Relaxed surfaces of Pd3Tl2S2 (R-3m)

Miller indices refer to the conventional cell with roughly a = 5.9 Å, c = 14.1 Å. A slab's termination, or an adsorbate's site, needn't be the most stable one. Unless it was free, the lattice is the bulk crystal's, which may come from another functional.

A (0001) slab with N added as an adsorbate (1 N, 24 Pd, 16 S and 16 Tl atoms), relaxed in r2SCAN with the first 30 atoms held:
57
Lattice="5.8874 10.1973 0 -5.8874 10.1973 0 0 0 23.8264" pbc="T T F"
Tl 0 0.013 5.804
Tl 0 10.211 5.804
S 0 3.357 6.746
S -2.944 8.538 6.724
S 2.944 8.538 6.724
S 0 13.554 6.746
Tl 0 6.771 8.311
Tl 0 16.968 8.311
Pd 0 1.687 8.398
Pd -1.461 4.224 8.368
Pd 1.461 4.224 8.368
Pd -2.944 6.829 8.356
Pd 2.944 6.829 8.356
Pd -4.409 9.361 8.384
Pd -1.478 9.361 8.384
Pd 1.478 9.361 8.384
Pd 4.409 9.361 8.384
Tl -2.944 11.92 8.368
Pd 0 11.884 8.398
Tl 2.944 11.92 8.368
Pd -1.461 14.422 8.368
Pd 1.461 14.422 8.368
S -2.944 5.115 9.905
S 2.944 5.115 9.905
S 0 10.178 9.972
S 0 20.375 9.972
Tl 0 3.452 10.663
Tl -2.944 8.445 10.664
Tl 2.944 8.445 10.664
Tl 0 13.649 10.663
S -0.018 6.813 11.421
S -2.943 11.86 11.369
S 2.944 11.896 11.352
S 0.019 17.01 11.421
Pd 2.945 10.196 12.931
Pd -4.416 12.742 12.947
Pd -1.47 12.741 12.948
Pd 1.472 12.733 12.936
Pd 4.417 12.733 12.936
Tl 2.945 15.248 12.929
Pd -0.013 5.08 12.963
Tl 2.944 5.146 12.961
Pd -4.319 7.612 13.03
Pd -1.566 7.614 13.029
Pd 1.454 7.688 12.978
Pd 4.434 7.687 12.978
Tl -0.015 10.167 12.976
Pd 0.014 15.278 12.963
Tl 0.016 20.364 12.974
Pd -2.944 10.278 13.059
S -0.01 3.366 14.593
S 2.944 8.529 14.592
S 0.012 13.563 14.593
S -2.942 8.093 14.821
N -2.946 9.658 14.991
Tl 2.944 11.834 15.523
Tl -2.944 12.167 15.712

A (0001) slab with N added as an adsorbate (1 N, 24 Pd, 16 S and 16 Tl atoms), relaxed in r2SCAN with the first 30 atoms held:
57
Lattice="5.8874 10.1973 0 -5.8874 10.1973 0 0 0 23.8264" pbc="T T F"
Tl 0 0.013 5.804
Tl 0 10.211 5.804
S 0 3.357 6.746
S -2.944 8.538 6.724
S 2.944 8.538 6.724
S 0 13.554 6.746
Tl 0 6.771 8.311
Tl 0 16.968 8.311
Pd 0 1.687 8.398
Pd -1.461 4.224 8.368
Pd 1.461 4.224 8.368
Pd -2.944 6.829 8.356
Pd 2.944 6.829 8.356
Pd -4.409 9.361 8.384
Pd -1.478 9.361 8.384
Pd 1.478 9.361 8.384
Pd 4.409 9.361 8.384
Tl -2.944 11.92 8.368
Pd 0 11.884 8.398
Tl 2.944 11.92 8.368
Pd -1.461 14.422 8.368
Pd 1.461 14.422 8.368
S -2.944 5.115 9.905
S 2.944 5.115 9.905
S 0 10.178 9.972
S 0 20.375 9.972
Tl 0 3.452 10.663
Tl -2.944 8.445 10.664
Tl 2.944 8.445 10.664
Tl 0 13.649 10.663
S 0 6.789 11.411
S -2.936 11.905 11.356
S 2.936 11.905 11.356
S 0 16.967 11.403
Pd -2.923 10.196 12.929
Pd 2.923 10.196 12.929
Pd -4.412 12.731 12.932
Pd -1.447 12.716 12.939
Pd 1.447 12.716 12.939
Pd 4.412 12.731 12.932
Tl 0 0.027 12.951
Tl -2.887 5.09 12.997
Pd 0 5.075 12.955
Tl 2.887 5.09 12.997
Pd -1.477 7.688 12.953
Pd 1.477 7.688 12.953
Tl 0 10.171 12.953
Pd 0 15.288 13.167
Pd -1.466 17.838 13.155
Pd 1.466 17.838 13.155
N 0 16.988 14.176
S 0 3.359 14.595
S -2.878 8.564 14.626
S 2.878 8.564 14.626
S 0 13.481 14.651
Tl -2.945 11.882 15.531
Tl 2.945 11.882 15.531

A (0001) slab with N added as an adsorbate (1 N, 24 Pd, 16 S and 16 Tl atoms), relaxed in r2SCAN with the first 30 atoms held:
57
Lattice="5.8874 10.1973 0 -5.8874 10.1973 0 0 0 23.8264" pbc="T T F"
Tl 0 0.013 5.804
Tl 0 10.211 5.804
S 0 3.357 6.746
S -2.944 8.538 6.724
S 2.944 8.538 6.724
S 0 13.554 6.746
Tl 0 6.771 8.311
Tl 0 16.968 8.311
Pd 0 1.687 8.398
Pd -1.461 4.224 8.368
Pd 1.461 4.224 8.368
Pd -2.944 6.829 8.356
Pd 2.944 6.829 8.356
Pd -4.409 9.361 8.384
Pd -1.478 9.361 8.384
Pd 1.478 9.361 8.384
Pd 4.409 9.361 8.384
Tl -2.944 11.92 8.368
Pd 0 11.884 8.398
Tl 2.944 11.92 8.368
Pd -1.461 14.422 8.368
Pd 1.461 14.422 8.368
S -2.944 5.115 9.905
S 2.944 5.115 9.905
S 0 10.178 9.972
S 0 20.375 9.972
Tl 0 3.452 10.663
Tl -2.944 8.445 10.664
Tl 2.944 8.445 10.664
Tl 0 13.649 10.663
S -2.944 11.908 11.342
S 0.055 6.796 11.446
S 2.944 11.971 11.352
S -0.055 16.993 11.446
Tl -5.873 10.198 12.936
Pd -2.944 10.202 12.914
Tl -0.015 10.198 12.936
Pd 2.944 10.155 12.867
Pd -4.417 12.734 12.93
Pd -1.47 12.734 12.93
Tl -2.944 5.127 13.009
Pd 0.04 5.078 12.998
Pd -4.439 7.689 12.967
Pd -1.449 7.689 12.967
Pd 1.462 12.701 12.993
Pd 4.425 12.701 12.993
Tl -2.944 15.29 12.986
Pd -0.04 15.276 12.998
Pd 1.511 7.7 13.093
Pd 4.377 7.7 13.093
S 0.032 3.35 14.614
S -2.944 8.537 14.569
S 2.944 8.652 14.574
S -0.032 13.548 14.614
Tl -2.944 11.866 15.536
Tl 2.944 11.944 15.679
N 2.944 9.218 15.967

A (0001) slab (24 Pd, 16 S and 16 Tl atoms), relaxed in r2SCAN with the first 30 atoms held:
56
Lattice="5.8874 10.1973 0 -5.8874 10.1973 0 0 0 23.8264" pbc="T T F"
Tl 0 0.013 5.804
Tl 0 10.211 5.804
S 0 3.357 6.746
S -2.944 8.538 6.724
S 2.944 8.538 6.724
S 0 13.554 6.746
Tl 0 6.771 8.311
Tl 0 16.968 8.311
Pd 0 1.687 8.398
Pd -1.461 4.224 8.368
Pd 1.461 4.224 8.368
Pd -2.944 6.829 8.356
Pd 2.944 6.829 8.356
Pd -4.409 9.361 8.384
Pd -1.478 9.361 8.384
Pd 1.478 9.361 8.384
Pd 4.409 9.361 8.384
Tl -2.944 11.92 8.368
Pd 0 11.884 8.398
Tl 2.944 11.92 8.368
Pd -1.461 14.422 8.368
Pd 1.461 14.422 8.368
S -2.944 5.115 9.905
S 2.944 5.115 9.905
S 0 10.178 9.972
S 0 20.375 9.972
Tl 0 3.452 10.663
Tl -2.944 8.445 10.664
Tl 2.944 8.445 10.664
Tl 0 13.649 10.663
S 0 6.781 11.419
S -2.944 11.914 11.354
S 2.944 11.913 11.354
S 0 16.978 11.419
Pd -2.944 10.208 12.928
Pd 2.944 10.209 12.931
Pd -4.421 12.732 12.942
Pd -1.466 12.731 12.942
Pd 1.466 12.733 12.942
Pd 4.421 12.733 12.942
Tl -2.944 5.123 13.004
Pd 0 5.068 12.971
Tl 2.944 5.124 13.005
Pd -4.405 7.671 12.958
Pd -1.482 7.671 12.958
Pd 1.482 7.672 12.957
Pd 4.405 7.672 12.957
Tl -0.001 10.173 12.956
Pd 0 15.265 12.971
Tl 0 20.371 12.955
S 0 3.357 14.602
S -2.944 8.537 14.579
S 2.944 8.537 14.579
S 0 13.555 14.602
Tl -2.944 11.884 15.521
Tl 2.944 11.886 15.522
